Relaxed structures: In0.875Ga0.125Sb/In0.875Al0.125Sb on In0.875Ga0.125Sb(001)

Each layer is strained to the substrate's lattice, and an alloy is one quasirandom cell.

A superlattice of the two layers (Al3Ga3In42Sb48), relaxed in r2SCAN:
96
Lattice="9.157 0 0 0 9.157 0 0 0 38.8587" pbc="T T T"
In 0.01 0.011 0.734
In 4.567 0.011 0.791
In 0.01 4.568 0.79
Ga 4.57 4.57 0.808
Sb 6.78 4.57 2.326
Sb 2.273 0.019 2.416
Sb 6.882 0.009 2.385
Sb 2.379 4.562 2.356
In 6.855 2.305 4.012
In 2.301 6.854 4.003
In 6.855 6.853 3.988
In 2.302 2.306 4.067
Sb 4.583 6.871 5.646
Sb 9.151 6.858 5.625
Sb 4.605 2.286 5.701
Sb 9.131 2.297 5.679
In 4.605 4.602 7.308
In 9.129 4.601 7.301
In 4.603 9.133 7.314
In 9.129 9.133 7.308
Sb 2.285 4.58 8.897
Sb 2.296 9.156 8.919
Sb 6.871 4.674 8.991
Sb 6.856 9.058 9.011
In 2.307 2.302 10.544
In 6.855 2.299 10.542
In 2.302 6.856 10.544
Ga 6.855 6.853 10.547
Sb 4.672 6.784 12.121
Sb 9.062 6.878 12.063
Sb 0.001 2.273 12.152
Sb 4.584 2.377 12.209
Ga 4.605 4.603 13.696
In 9.139 4.601 13.721
In 4.601 9.135 13.721
In 9.133 9.128 13.772
Sb 2.396 4.608 15.22
Sb 6.767 4.585 15.272
Sb 2.313 9.134 15.36
Sb 6.841 9.153 15.414
In 2.338 2.337 16.913
In 6.82 2.337 16.976
In 2.338 6.824 16.968
In 6.819 6.822 16.99
Sb 0.017 2.319 18.523
Sb 0.008 6.839 18.553
Sb 4.56 2.386 18.664
Sb 4.57 6.772 18.695
In 0.01 0.01 20.15
In 4.568 0.011 20.213
In 0.01 4.568 20.212
Al 4.568 4.569 20.229
Sb 2.272 0.016 21.837
Sb 6.885 0.009 21.806
Sb 2.371 4.563 21.784
Sb 6.786 4.57 21.752
In 6.859 2.304 23.436
In 2.297 6.854 23.432
In 6.859 6.854 23.414
In 2.298 2.304 23.488
Sb 4.603 2.287 25.119
Sb 9.133 2.296 25.103
Sb 4.585 6.871 25.071
Sb 9.151 6.859 25.056
In 4.604 4.599 26.732
In 9.131 4.597 26.729
In 4.602 9.137 26.736
In 9.131 9.136 26.733
Sb 2.296 -0.001 28.345
Sb 2.286 4.58 28.328
Sb 6.87 4.668 28.416
Sb 6.858 9.067 28.431
In 2.305 2.298 29.973
In 6.855 2.297 29.971
In 2.303 6.859 29.975
Al 6.856 6.858 29.974
Sb 9.069 6.881 31.5
Sb 0 2.272 31.586
Sb 4.582 2.369 31.639
Sb 4.667 6.788 31.554
Al 4.599 4.601 33.136
In 9.14 4.601 33.156
In 4.597 9.134 33.157
In 9.137 9.13 33.214
Sb 2.386 4.605 34.665
Sb 6.773 4.585 34.711
Sb 2.316 9.136 34.805
Sb 6.838 9.152 34.852
In 2.336 2.339 36.361
In 6.822 2.338 36.416
In 2.336 6.822 36.411
In 6.821 6.821 36.432
Sb 0.016 2.316 37.965
Sb 0.008 6.842 37.995
Sb 4.563 2.396 38.106
Sb 4.57 6.765 38.137
